Relaxed structures from a DFT study of AlHI2 adsorbed on Al/Rh-terminated RhAl(110)

They can include metastable forms and reference structures, such as a clean host or a free molecule. Learned potentials proposed many of the starting structures, and made any amorphous part.

A slab (Al33HI2Rh32), relaxed in rev-vdW-DF2 with the first 32 atoms held:
68
Lattice="10.3569 0 0 -3.4523 9.7646 0 0 0 22.5" pbc="T T F"
Rh 0.863 1.221 6
Al 3.452 1.221 6
Rh 6.042 1.221 6
Al 8.631 1.221 6
Al 0 3.662 6
Rh 2.589 3.662 6
Al 5.178 3.662 6
Rh 7.768 3.662 6
Rh -0.863 6.103 6
Al 1.726 6.103 6
Rh 4.315 6.103 6
Al 6.905 6.103 6
Al -1.726 8.544 6
Rh 0.863 8.544 6
Al 3.452 8.544 6
Rh 6.042 8.544 6
Al 0 0 8.114
Rh 2.589 0 8.114
Al 5.178 0 8.114
Rh 7.768 0 8.114
Rh -0.863 2.441 8.114
Al 1.726 2.441 8.114
Rh 4.315 2.441 8.114
Al 6.905 2.441 8.114
Al -1.726 4.882 8.114
Rh 0.863 4.882 8.114
Al 3.452 4.882 8.114
Rh 6.042 4.882 8.114
Rh -2.589 7.324 8.114
Al 0 7.324 8.114
Rh 2.589 7.324 8.114
Al 5.179 7.324 8.114
Rh 0.846 1.233 10.189
Al 3.453 1.22 10.231
Rh 6.058 1.213 10.184
Rh 7.781 3.649 10.184
Al 0 3.662 10.24
Rh 2.558 3.679 10.211
Al 5.177 3.662 10.228
Rh -0.836 6.081 10.206
Rh 4.289 6.127 10.211
Al 6.905 6.103 10.23
Al -1.727 8.545 10.225
Rh 0.893 8.525 10.206
Al 3.452 8.544 10.239
Rh 6.024 8.556 10.189
Al 8.628 1.223 10.271
Al 1.727 6.102 10.305
Rh 2.569 0.004 12.228
Rh 4.321 2.446 12.232
Rh 6.04 4.875 12.232
Rh 7.758 7.341 12.228
Rh -0.856 2.519 12.29
Rh 4.245 9.732 12.29
Al 5.105 0.052 12.395
Al 1.791 2.386 12.418
Al 6.886 2.454 12.42
Al 3.503 4.846 12.396
Rh 0.863 4.904 12.424
Al 8.557 4.935 12.396
Rh 2.57 7.318 12.422
Al 5.253 7.281 12.417
Al -0.068 7.372 12.389
Al -3.45 9.763 12.388
Al 1.637 6.169 14.37
I 0.12 3.283 14.753
I 3.86 8.558 14.755
H 1.601 6.196 15.954

A slab (Al33HI2Rh32), relaxed in rev-vdW-DF2 with the first 32 atoms held:
68
Lattice="10.3569 0 0 -3.4523 9.7646 0 0 0 22.5" pbc="T T F"
Rh 0.863 1.221 6
Al 3.452 1.221 6
Rh 6.042 1.221 6
Al 8.631 1.221 6
Al 0 3.662 6
Rh 2.589 3.662 6
Al 5.178 3.662 6
Rh 7.768 3.662 6
Rh -0.863 6.103 6
Al 1.726 6.103 6
Rh 4.315 6.103 6
Al 6.905 6.103 6
Al -1.726 8.544 6
Rh 0.863 8.544 6
Al 3.452 8.544 6
Rh 6.042 8.544 6
Al 0 0 8.114
Rh 2.589 0 8.114
Al 5.178 0 8.114
Rh 7.768 0 8.114
Rh -0.863 2.441 8.114
Al 1.726 2.441 8.114
Rh 4.315 2.441 8.114
Al 6.905 2.441 8.114
Al -1.726 4.882 8.114
Rh 0.863 4.882 8.114
Al 3.452 4.882 8.114
Rh 6.042 4.882 8.114
Rh -2.589 7.324 8.114
Al 0 7.324 8.114
Rh 2.589 7.324 8.114
Al 5.179 7.324 8.114
Rh 0.844 1.235 10.19
Rh 6.045 1.205 10.217
Al 0.012 3.676 10.23
Rh 2.594 3.656 10.195
Al 5.175 3.663 10.236
Rh 7.776 3.659 10.189
Rh -0.858 6.103 10.182
Rh 4.315 6.107 10.195
Al -1.722 8.546 10.233
Rh 0.88 8.536 10.188
Al 3.456 8.547 10.245
Rh 6.022 8.553 10.212
Al 3.434 1.223 10.259
Al 8.633 1.203 10.264
Al 1.72 6.105 10.259
Al 6.913 6.096 10.26
Rh -0.872 9.738 12.24
Al 6.928 2.442 12.294
Rh 9.489 2.438 12.301
Rh 4.297 2.501 12.302
Rh 0.839 4.867 12.264
Rh 5.984 4.864 12.294
Rh -2.557 7.319 12.253
Rh 2.655 7.36 12.296
Al 5.088 0.04 12.375
Rh 7.788 0.001 12.428
Al 3.389 4.921 12.364
Al 8.619 4.875 12.433
Al 0.009 7.326 12.427
Al 5.258 7.289 12.388
Al -3.397 9.741 12.413
Al 1.708 2.409 12.472
Al 8.724 1.482 14.332
I 5.6 3.371 14.657
I 3.081 8.656 14.712
H 8.71 1.359 15.916

A slab (Al33HI2Rh32), relaxed in rev-vdW-DF2 with the first 32 atoms held:
68
Lattice="10.3569 0 0 -3.4523 9.7646 0 0 0 22.5" pbc="T T F"
Rh 0.863 1.221 6
Al 3.452 1.221 6
Rh 6.042 1.221 6
Al 8.631 1.221 6
Al 0 3.662 6
Rh 2.589 3.662 6
Al 5.178 3.662 6
Rh 7.768 3.662 6
Rh -0.863 6.103 6
Al 1.726 6.103 6
Rh 4.315 6.103 6
Al 6.905 6.103 6
Al -1.726 8.544 6
Rh 0.863 8.544 6
Al 3.452 8.544 6
Rh 6.042 8.544 6
Al 0 0 8.114
Rh 2.589 0 8.114
Al 5.178 0 8.114
Rh 7.768 0 8.114
Rh -0.863 2.441 8.114
Al 1.726 2.441 8.114
Rh 4.315 2.441 8.114
Al 6.905 2.441 8.114
Al -1.726 4.882 8.114
Rh 0.863 4.882 8.114
Al 3.452 4.882 8.114
Rh 6.042 4.882 8.114
Rh -2.589 7.324 8.114
Al 0 7.324 8.114
Rh 2.589 7.324 8.114
Al 5.179 7.324 8.114
Rh 0.877 1.218 10.194
Al 3.461 1.236 10.236
Rh 6.042 1.219 10.182
Al 8.628 1.221 10.242
Rh 2.577 3.664 10.193
Rh 7.766 3.663 10.178
Rh -0.888 6.116 10.213
Al 1.729 6.099 10.242
Rh 4.311 6.112 10.193
Al 6.892 6.086 10.243
Rh 6.074 8.517 10.217
Al -1.729 8.556 10.243
Rh 0.866 8.552 10.193
Al 0 3.658 10.262
Al 5.181 3.653 10.252
Al 3.456 8.545 10.263
Rh 7.757 0.009 12.254
Rh 4.308 2.411 12.261
Rh 9.474 2.446 12.254
Rh 0.916 4.884 12.299
Rh 6.054 4.878 12.255
Al 0.008 7.341 12.295
Rh 2.606 7.26 12.303
Rh -0.881 9.74 12.31
Al 10.307 0.054 12.381
Al 3.511 4.824 12.39
Al -1.712 4.856 12.394
Al 5.165 7.334 12.441
Rh 7.755 7.296 12.422
Al 1.722 9.754 12.441
Al 1.718 2.421 12.48
Al 6.894 2.434 12.453
H 7.636 6.929 14.024
Al -1.635 8.623 14.29
I 1.345 6.365 14.646
I -1.866 8.794 16.759

A slab (Al33HI2Rh32), relaxed in rev-vdW-DF2 with the first 32 atoms held:
68
Lattice="10.3569 0 0 -3.4523 9.7646 0 0 0 22.5" pbc="T T F"
Rh 0.863 1.221 6
Al 3.452 1.221 6
Rh 6.042 1.221 6
Al 8.631 1.221 6
Al 0 3.662 6
Rh 2.589 3.662 6
Al 5.178 3.662 6
Rh 7.768 3.662 6
Rh -0.863 6.103 6
Al 1.726 6.103 6
Rh 4.315 6.103 6
Al 6.905 6.103 6
Al -1.726 8.544 6
Rh 0.863 8.544 6
Al 3.452 8.544 6
Rh 6.042 8.544 6
Al 0 0 8.114
Rh 2.589 0 8.114
Al 5.178 0 8.114
Rh 7.768 0 8.114
Rh -0.863 2.441 8.114
Al 1.726 2.441 8.114
Rh 4.315 2.441 8.114
Al 6.905 2.441 8.114
Al -1.726 4.882 8.114
Rh 0.863 4.882 8.114
Al 3.452 4.882 8.114
Rh 6.042 4.882 8.114
Rh -2.589 7.324 8.114
Al 0 7.324 8.114
Rh 2.589 7.324 8.114
Al 5.179 7.324 8.114
Rh 0.836 1.235 10.209
Al 3.456 1.22 10.228
Rh 6.063 1.208 10.193
Al 8.631 1.222 10.246
Rh 7.789 3.638 10.216
Rh 2.558 3.683 10.203
Al 5.172 3.662 10.234
Rh -0.83 6.084 10.205
Al 1.738 6.114 10.231
Rh 4.309 6.112 10.186
Al 6.906 6.106 10.231
Al -1.725 8.54 10.234
Rh 0.877 8.537 10.186
Rh 6.023 8.555 10.185
Al -0.007 3.654 10.287
Al 3.452 8.54 10.267
Rh 4.325 2.423 12.226
Rh 6.036 4.891 12.237
Rh 7.762 7.324 12.232
Rh -0.843 9.755 12.236
Rh 7.84 0.024 12.295
Rh 2.564 7.252 12.295
Al 1.8 2.396 12.393
Rh -0.828 2.462 12.434
Al 6.83 2.485 12.428
Al 3.501 4.836 12.43
Rh 0.877 4.885 12.393
Al 8.576 4.93 12.392
Al 5.188 7.313 12.428
Al -0.054 7.361 12.424
Al -3.379 9.715 12.406
Al 1.726 9.76 12.41
H 1.406 6.298 13.393
Al 0.124 3.745 14.332
I 8.196 1.199 14.738
I 0.224 3.897 16.808

A slab (Al33HI2Rh32), relaxed in rev-vdW-DF2 with the first 32 atoms held:
68
Lattice="10.3569 0 0 -3.4523 9.7646 0 0 0 22.5" pbc="T T F"
Rh 0.863 1.221 6
Al 3.452 1.221 6
Rh 6.042 1.221 6
Al 8.631 1.221 6
Al 0 3.662 6
Rh 2.589 3.662 6
Al 5.178 3.662 6
Rh 7.768 3.662 6
Rh -0.863 6.103 6
Al 1.726 6.103 6
Rh 4.315 6.103 6
Al 6.905 6.103 6
Al -1.726 8.544 6
Rh 0.863 8.544 6
Al 3.452 8.544 6
Rh 6.042 8.544 6
Al 0 0 8.114
Rh 2.589 0 8.114
Al 5.178 0 8.114
Rh 7.768 0 8.114
Rh -0.863 2.441 8.114
Al 1.726 2.441 8.114
Rh 4.315 2.441 8.114
Al 6.905 2.441 8.114
Al -1.726 4.882 8.114
Rh 0.863 4.882 8.114
Al 3.452 4.882 8.114
Rh 6.042 4.882 8.114
Rh -2.589 7.324 8.114
Al 0 7.324 8.114
Rh 2.589 7.324 8.114
Al 5.179 7.324 8.114
Rh 0.885 1.197 10.216
Rh 6.011 1.242 10.203
Al 8.624 1.221 10.234
Rh 2.622 3.643 10.205
Al 0.001 3.665 10.231
Al 5.191 3.672 10.231
Rh 7.761 3.671 10.185
Rh -0.882 6.114 10.185
Al 1.727 6.099 10.234
Rh 4.329 6.096 10.186
Al -1.725 8.546 10.246
Al 3.456 8.544 10.228
Rh 6.063 8.531 10.193
Rh 0.836 8.559 10.21
Al 3.445 1.213 10.287
Al 6.904 6.098 10.267
Rh 9.488 2.45 12.237
Rh 0.858 4.883 12.232
Rh 2.609 7.314 12.236
Rh 4.325 9.747 12.226
Rh 6.016 4.811 12.295
Rh -2.518 7.348 12.295
Rh 2.624 0.021 12.435
Al 10.282 0.044 12.428
Rh 4.33 2.444 12.393
Al 6.953 2.395 12.43
Al 1.671 2.489 12.393
Al -1.716 4.872 12.429
Al 3.398 4.92 12.424
Al 0.073 7.274 12.406
Al 5.179 7.319 12.41
Al 1.8 9.72 12.393
H 4.858 3.857 13.393
Al 3.577 1.304 14.333
I -2.159 8.525 14.737
I 3.676 1.452 16.809

A slab (Al33HI2Rh32), relaxed in rev-vdW-DF2 with the first 32 atoms held:
68
Lattice="10.3569 0 0 -3.4523 9.7646 0 0 0 22.5" pbc="T T F"
Rh 0.863 1.221 6
Al 3.452 1.221 6
Rh 6.042 1.221 6
Al 8.631 1.221 6
Al 0 3.662 6
Rh 2.589 3.662 6
Al 5.178 3.662 6
Rh 7.768 3.662 6
Rh -0.863 6.103 6
Al 1.726 6.103 6
Rh 4.315 6.103 6
Al 6.905 6.103 6
Al -1.726 8.544 6
Rh 0.863 8.544 6
Al 3.452 8.544 6
Rh 6.042 8.544 6
Al 0 0 8.114
Rh 2.589 0 8.114
Al 5.178 0 8.114
Rh 7.768 0 8.114
Rh -0.863 2.441 8.114
Al 1.726 2.441 8.114
Rh 4.315 2.441 8.114
Al 6.905 2.441 8.114
Al -1.726 4.882 8.114
Rh 0.863 4.882 8.114
Al 3.452 4.882 8.114
Rh 6.042 4.882 8.114
Rh -2.589 7.324 8.114
Al 0 7.324 8.114
Rh 2.589 7.324 8.114
Al 5.179 7.324 8.114
Rh 0.848 1.232 10.192
Al 3.453 1.22 10.23
Rh 6.058 1.21 10.188
Rh 7.781 3.649 10.184
Al 0 3.661 10.24
Rh 2.557 3.679 10.213
Al 5.178 3.662 10.227
Rh -0.836 6.083 10.207
Rh 4.288 6.124 10.208
Al 6.904 6.103 10.232
Al -1.726 8.544 10.227
Rh 0.895 8.525 10.21
Al 3.452 8.544 10.239
Rh 6.026 8.557 10.182
Al 8.631 1.222 10.272
Al 1.726 6.103 10.306
Rh 4.329 2.443 12.228
Rh 6.044 4.873 12.234
Rh 7.76 7.337 12.233
Rh -0.877 9.761 12.227
Rh -0.863 2.525 12.291
Rh 4.298 9.695 12.289
Al 5.11 0.057 12.408
Al 1.797 2.38 12.419
Al 6.89 2.446 12.408
Al 3.51 4.841 12.398
Rh 0.865 4.909 12.421
Al 8.561 4.934 12.399
Rh 2.587 7.306 12.425
Al 5.247 7.277 12.4
Al -0.063 7.366 12.396
Al -3.443 9.761 12.398
Al 1.699 6.12 14.373
I 0.148 3.245 14.753
I 3.446 8.858 14.768
H 1.684 6.126 15.958
